Relaxed structures: Po3P2

Superlattices of Po3P2 and Po3As2 were built with (11-20) interfaces. Each has n planes of P and then n of As, and n was varied. Each stands free: its atoms and lattice relaxed, so the two kinds of layer share one in-plane lattice. The two pure crystals are given unstrained, in the same structure.

Po3AsP (P2/m), 1 + 1 superlattice, relaxed in rev-vdW-DF2 (VASP):
{"group": "P2/m", "cell": {"a": 7.214, "b": 4.153, "c": 10.009, "beta": 103.24}, "sites": [["As", "2m", 0.3936, 0, 0.1934], ["P", "2n", 0.105, 0.5, 0.8128], ["Po", "1a", 0, 0, 0], ["Po", "1e", 0.5, 0.5, 0], ["Po", "2m", 0.2113, 0, 0.647], ["Po", "2n", 0.2699, 0.5, 0.3639]]}

Po3AsP (P2/c), 2 + 2 superlattice, relaxed in rev-vdW-DF2 (VASP):
{"group": "P2/c", "cell": {"a": 10.09, "b": 8.233, "c": 7.131, "beta": 90.26}, "sites": [["As", "4g", 0.1779, 0.3745, 0.594], ["P", "4g", 0.1926, 0.1226, 0.0755], ["Po", "2e", 0, 0.1185, 0.75], ["Po", "2e", 0, 0.3677, 0.25], ["Po", "4g", 0.347, 0.1179, 0.4088], ["Po", "4g", 0.3517, 0.3679, 0.929]]}
